Relaxed structures: I41md NbP(103) on F-43m BeSe(110)

3 cells of NbP(103) on 4 of BeSe(110), with [33-1] along [1-1-1]; the film is strained by +3.1% and −3.9% in the plane and +0.0% along its normal. The learned potential PET-MAD placed the film on the substrate, for up to three pairs of terminations. DFT then relaxed up to 6 Å on each side of the interface, with the rest of the substrate held and the rest of the film rigid, and the same atoms of each slab alone.

The strained slab of I41md NbP(103) alone (30 Nb and 30 P atoms), relaxed in r2SCAN+rVV10:
60
Lattice="7.291 5.1555 0 -7.291 5.1555 0 0 0 24" pbc="T T F"
P -3.313 3.319 6.482
P 3.977 5.038 6.482
P -3.314 6.756 6.482
P -0.08 3.319 7.07
P -0.08 6.756 7.07
P -0.08 10.193 7.07
Nb 2.381 3.319 7.261
Nb -4.91 5.038 7.262
Nb 2.381 6.756 7.262
Nb -1.833 1.601 7.716
Nb -1.833 5.038 7.716
Nb -1.833 8.475 7.716
P 1.995 1.601 9.038
P 1.995 5.038 9.038
P 1.995 8.475 9.038
P -2.209 3.319 9.582
Nb 0.248 3.32 9.613
Nb -7.043 5.038 9.613
P 5.082 5.038 9.582
P -2.208 6.756 9.582
Nb 0.248 6.757 9.613
Nb 3.354 3.319 10.266
Nb -3.937 5.038 10.266
Nb 3.354 6.756 10.266
P -0.13 1.601 11.469
P -0.13 5.038 11.469
P -0.13 8.475 11.469
P -4.335 3.318 12.115
Nb -1.852 3.32 12.111
P 2.956 5.037 12.115
Nb 5.439 5.038 12.111
P -4.335 6.755 12.115
Nb -1.852 6.757 12.111
Nb 1.223 3.32 12.757
Nb -6.068 5.038 12.757
Nb 1.223 6.757 12.757
P -2.205 1.599 13.975
P -2.205 5.036 13.975
P -2.205 8.473 13.975
P 0.813 1.599 14.591
Nb -3.966 3.317 14.616
P 0.813 5.036 14.591
Nb 3.324 5.036 14.616
Nb -3.966 6.754 14.616
P 0.813 8.473 14.591
Nb -0.919 3.318 15.368
Nb 6.372 5.037 15.368
Nb -0.919 6.755 15.368
P 2.89 3.316 16.483
P -4.401 5.034 16.483
P 2.89 6.753 16.483
Nb 1.238 1.598 16.951
Nb 1.238 5.035 16.951
Nb 1.238 8.472 16.951
P -1.129 1.598 17.413
P -1.129 5.035 17.413
P -1.129 8.472 17.413
Nb -2.951 3.319 17.458
Nb 4.34 5.037 17.458
Nb -2.951 6.756 17.458
